Relaxed point defects in Ga2Zn2S5 (P1)

Each is one defect in a periodic cell, named by the atoms that it adds and removes. Nearby atoms may have rearranged, and its site needn't be the most stable one. Unless it was free, the lattice is the bulk crystal's, which may come from another functional.

Ga in place of one S atom (Ga19S44Zn18, charge +4, atomic moments summing to 0.6 μB), loosely relaxed in r2SCAN:
81
Lattice="-8.6759 -4.8605 -0.0002 2.1084 -9.7198 -0.0001 -0.9681 -2.4815 17.8418" pbc="T T T"
Ga -2.235 -4.716 0.145
S -3.535 -11.61 0.632
S -1.151 -6.734 0.657
S -7.632 -6.64 0.683
Ga -1.624 -10.645 1.023
Ga 1.185 -6.314 1.163
Ga -5.401 -6.267 1.306
S -4.417 -8.2 1.737
S -6.663 -13.112 1.804
Ga -4.598 -12.623 2.449
Ga -2.409 -7.691 2.492
Ga -8.131 -7.708 2.576
S -1.161 -9.591 2.93
S -7.6 -9.77 3.002
S -5.381 -4.714 2.967
S -4.471 -11.075 4.146
S -0.051 -1.372 4.126
S -2.268 -6.173 4.168
Zn -2.265 -10.68 4.695
Zn -6.471 -5.762 4.735
Zn -0.058 -5.884 4.787
S -5.419 -7.759 5.321
S 1.076 -7.819 5.329
S -3.202 -2.89 5.282
Ga -5.491 -12.02 5.938
Ga -3.308 -7.159 5.954
Ga -1.09 -2.334 5.953
S -4.359 -13.991 6.548
S -2.178 -9.14 6.52
S 0.027 -4.296 6.548
Ga -4.238 -3.789 7.129
Ga -6.432 -8.658 7.167
Ga 0.04 -8.679 7.171
S 1.002 -10.669 7.747
S -5.502 -10.653 7.752
S -3.306 -5.778 7.752
Zn -3.294 -10.196 8.393
Zn -7.583 -5.345 8.422
Zn -1.102 -5.348 8.427
S -2.115 -12.126 8.929
S -6.415 -7.276 8.962
S 0.067 -7.283 8.96
S -5.465 -13.461 10.056
S -3.277 -8.605 10.054
S -1.086 -3.75 10.068
Ga -3.304 -13.213 10.58
Ga -7.603 -8.36 10.607
Ga -1.12 -8.366 10.602
S -6.501 -10.221 11.198
S -0.003 -10.221 11.175
S -4.304 -5.355 11.163
Zn -6.554 -14.482 11.776
Zn -4.36 -9.651 11.757
Zn -2.187 -4.761 11.782
S -3.27 -11.675 12.423
S -7.584 -6.811 12.437
S -1.087 -6.8 12.454
Zn -7.53 -11.081 13.022
Zn -1.043 -11.108 12.976
Zn -5.364 -6.208 12.964
S -6.495 -13.077 13.68
S -4.309 -8.204 13.672
S -2.119 -3.371 13.707
Ga -2.153 -7.769 14.241
Ga -4.352 -12.545 14.275
Ga -8.636 -7.691 14.301
S -7.597 -9.665 14.902
S -1.085 -9.681 14.861
S -5.426 -4.807 14.852
Zn -7.529 -14.078 15.548
Zn -5.355 -9.283 15.465
Zn -3.276 -4.256 15.543
S -6.618 -16.118 16.121
S -4.397 -11.244 16.105
S -2.144 -6.301 16.067
Zn -2.226 -10.736 16.616
Zn -6.591 -5.788 16.646
Zn -8.556 -10.7 16.8
S -7.462 -12.611 17.297
S -5.366 -7.734 17.265
S -1.044 -12.607 17.379

Ga in place of one S atom (Ga19S44Zn18, charge -2, atomic moments summing to 0.6 μB), loosely relaxed in r2SCAN:
81
Lattice="-8.6759 -4.8605 -0.0002 2.1084 -9.7198 -0.0001 -0.9681 -2.4815 17.8418" pbc="T T T"
S -3.585 -11.443 0.581
S -7.612 -6.691 0.605
S -1.16 -6.602 0.634
Ga -1.316 -11.255 1.179
Ga 1.08 -6.356 1.228
Ga -5.428 -6.277 1.178
S -6.643 -13.149 1.764
S -4.412 -8.147 1.784
Ga -2.362 -3.509 2.126
Ga -4.564 -12.606 2.296
Ga -2.312 -7.699 2.304
Ga 0.007 -3.036 2.309
S -1.165 -9.568 2.834
S -5.374 -4.708 2.879
S -7.358 -9.736 2.97
S -8.451 -6.237 4.023
S -4.372 -11.191 4.154
S -2.174 -6.286 4.151
Zn -2.105 -10.795 4.524
S -2.854 -2.978 4.508
Zn 0.055 -5.874 4.588
Zn -6.346 -5.745 4.707
S -5.309 -7.778 5.299
S 1.108 -7.84 5.326
Ga -0.999 -2.302 5.617
Ga -5.416 -12.147 5.913
Ga -3.185 -7.206 5.96
S 0.08 -4.303 6.444
S -2.149 -9.296 6.499
S -4.318 -14.035 6.587
Ga -3.942 -3.378 6.984
Ga 0.038 -8.783 7.091
Ga -6.398 -8.692 7.062
S 0.978 -10.796 7.599
S -5.468 -10.673 7.708
S -3.219 -5.78 7.677
Zn -7.621 -5.372 8.293
Zn -1.066 -5.396 8.278
Zn -3.285 -10.232 8.438
S 0.069 -7.369 8.907
S -6.444 -7.314 8.908
S -2.173 -12.022 9.293
S -1.076 -3.842 10.016
S -5.524 -13.559 10.059
S -3.31 -8.564 10.071
Ga -7.612 -8.37 10.565
Ga -1.144 -8.348 10.589
Ga -3.4 -13.173 10.677
S -6.504 -10.223 11.192
S -0.038 -10.194 11.235
S -4.392 -5.342 11.222
Zn -2.238 -4.774 11.748
Zn -6.582 -14.488 11.831
Zn -4.37 -9.611 11.804
S -7.622 -6.839 12.415
S -1.12 -6.802 12.426
S -3.389 -11.653 12.56
Zn -7.565 -11.079 13.022
Zn -1.141 -11.078 13.022
Zn -5.416 -6.188 13.054
S -2.17 -3.356 13.635
S -6.544 -13.072 13.711
S -4.341 -8.182 13.688
Ga -8.693 -7.726 14.3
Ga -2.182 -7.691 14.335
Ga -4.415 -12.524 14.438
S -7.623 -9.669 14.859
S -1.2 -9.68 14.878
S -5.504 -4.804 14.906
Zn -7.659 -14.102 15.577
Zn -5.41 -9.163 15.6
Zn -3.268 -4.322 15.551
S -6.652 -16.102 16.054
S -2.206 -6.297 16.058
S -4.462 -11.162 16.183
Zn -8.703 -10.748 16.797
Zn -6.626 -5.858 16.835
Zn -2.264 -10.735 16.859
S -7.559 -12.648 17.284
S -1.123 -12.641 17.3
S -5.327 -7.674 17.296

Ga in place of one Zn atom (Ga19S45Zn17, charge +1), loosely relaxed in r2SCAN:
81
Lattice="-8.6759 -4.8605 -0.0002 2.1084 -9.7198 -0.0001 -0.9681 -2.4815 17.8418" pbc="T T T"
S -3.358 -11.501 0.641
S -7.65 -6.684 0.62
S -1.181 -6.66 0.628
Ga -1.124 -11.184 1.212
Ga 1.026 -6.362 1.232
Ga -5.429 -6.318 1.201
S -6.595 -13.096 1.756
S -4.424 -8.213 1.783
S -2.237 -3.364 1.792
Ga -4.501 -12.606 2.304
Ga -2.324 -7.754 2.31
Ga -0.136 -2.895 2.293
S -7.593 -9.629 2.904
S -1.108 -9.615 2.924
S -5.411 -4.758 2.919
S -4.447 -11.107 4.108
S -2.256 -6.243 4.105
S -0.061 -1.396 4.101
Zn -2.236 -10.683 4.593
Zn -6.532 -5.822 4.595
Zn -0.044 -5.829 4.59
S -5.407 -7.767 5.302
S 1.083 -7.772 5.301
S -3.221 -2.91 5.3
Ga -5.463 -12.034 5.879
Ga -3.275 -7.171 5.873
Ga -1.087 -2.315 5.868
S -4.358 -14.022 6.51
S -2.17 -9.161 6.503
S 0.024 -4.304 6.497
Ga -6.437 -8.678 7.105
Ga 0.047 -8.68 7.104
Ga -4.248 -3.817 7.107
S -5.483 -10.662 7.725
S 1.008 -10.663 7.716
S -3.291 -5.802 7.721
Zn -3.279 -10.206 8.356
Zn -7.577 -5.346 8.36
Zn -1.088 -5.343 8.352
S -2.141 -12.161 8.936
S -6.428 -7.3 8.932
S 0.057 -7.297 8.928
S -1.077 -3.781 10.048
S -5.464 -13.502 10.062
S -3.269 -8.646 10.053
Ga -3.306 -13.222 10.602
Ga -7.598 -8.367 10.589
Ga -1.114 -8.357 10.591
S -6.496 -10.231 11.19
S -0.007 -10.223 11.18
S -4.308 -5.365 11.183
Zn -6.548 -14.527 11.783
Zn -4.362 -9.637 11.792
Zn -2.174 -4.777 11.783
S -3.283 -11.685 12.44
S -7.573 -6.83 12.43
S -1.085 -6.819 12.424
Zn -1.041 -11.111 12.997
Zn -7.56 -11.047 13.026
Zn -5.342 -6.222 13.023
S -6.52 -13.093 13.703
S -4.298 -8.226 13.676
S -2.127 -3.378 13.684
Ga -4.315 -12.577 14.35
Ga -8.656 -7.717 14.295
Ga -2.153 -7.693 14.31
S -7.62 -9.667 14.88
S -1.099 -9.694 14.872
S -5.426 -4.835 14.88
Ga -7.601 -14.077 15.562
Zn -5.39 -9.205 15.588
Zn -3.209 -4.376 15.611
S -6.59 -16.032 16.063
S -4.391 -11.209 16.081
S -2.198 -6.379 16.086
Zn -8.728 -10.731 16.788
Zn -6.486 -5.858 16.841
Zn -2.246 -10.785 16.868
S -7.516 -12.655 17.264
S -1.009 -12.627 17.315
S -5.335 -7.752 17.304

Ga in place of one Zn atom (Ga19S45Zn17, charge -1), relaxed in r2SCAN:
81
Lattice="-8.6759 -4.8605 -0.0002 2.1084 -9.7198 -0.0001 -0.9681 -2.4815 17.8418" pbc="T T T"
S -3.389 -11.478 0.615
S -7.693 -6.642 0.635
S -1.246 -6.547 0.59
Ga -1.108 -10.973 1.08
Ga -5.472 -6.302 1.198
Ga 0.973 -6.276 1.175
S -2.214 -3.226 1.596
S -6.686 -13.049 1.667
S -4.441 -8.161 1.817
Ga -4.647 -12.517 2.313
Ga -2.315 -7.715 2.29
Ga -0.154 -2.856 2.321
S -1.078 -9.511 2.834
S -7.655 -9.604 2.923
S -5.549 -4.741 2.914
Ga -2.071 -11.877 3.562
S -4.582 -11.061 4.121
S -2.253 -6.243 4.148
S -0.069 -1.432 4.2
Zn -0.034 -5.871 4.608
Zn -6.514 -5.868 4.651
S 1.088 -7.8 5.35
S -5.354 -7.787 5.357
S -3.053 -3.06 5.591
Ga -5.452 -12.033 5.88
Ga -3.183 -7.273 5.923
Ga -0.991 -2.367 6.03
S -2.11 -9.251 6.464
S -6.394 -4.31 6.541
S 0.126 -4.364 6.56
Ga 0.017 -8.724 7.12
Ga -6.36 -8.72 7.155
Ga -4.178 -3.938 7.28
S -5.425 -10.699 7.769
S 1.07 -10.652 7.81
S -3.259 -5.954 7.834
Zn -3.198 -10.212 8.296
Zn -1.06 -5.397 8.363
Zn -7.52 -5.315 8.369
S -2.116 -12.181 9.018
S -6.409 -7.296 8.959
S 0.091 -7.333 8.957
S -1.068 -3.794 10.031
S -5.447 -13.494 10.087
S -3.252 -8.688 10.056
Ga -7.601 -8.344 10.604
Ga -1.113 -8.348 10.608
Ga -3.31 -13.186 10.667
S -6.498 -10.204 11.204
S -0.006 -10.207 11.205
S -4.317 -5.345 11.211
Zn -6.555 -14.476 11.819
Zn -4.362 -9.619 11.811
Zn -2.177 -4.751 11.779
S -7.587 -6.809 12.427
S -1.099 -6.79 12.414
S -3.29 -11.653 12.475
Zn -7.55 -11.061 13.036
Zn -1.058 -11.049 13.038
Zn -5.365 -6.214 13.036
S -2.126 -3.334 13.645
S -6.52 -13.06 13.694
S -4.331 -8.207 13.689
Ga -8.658 -7.684 14.328
Ga -2.175 -7.663 14.31
Ga -4.374 -12.543 14.359
S -7.655 -9.66 14.873
S -1.151 -9.626 14.855
S -5.469 -4.805 14.866
Zn -3.254 -4.313 15.526
Zn -7.619 -14.042 15.61
Zn -5.449 -9.188 15.602
S -2.252 -6.301 16.049
S -6.598 -16.04 16.065
S -4.426 -11.174 16.096
Zn -8.776 -10.715 16.812
Zn -2.267 -10.638 16.786
Zn -6.557 -5.848 16.833
S -1.019 -12.501 17.165
S -7.554 -12.566 17.307
S -5.366 -7.727 17.312
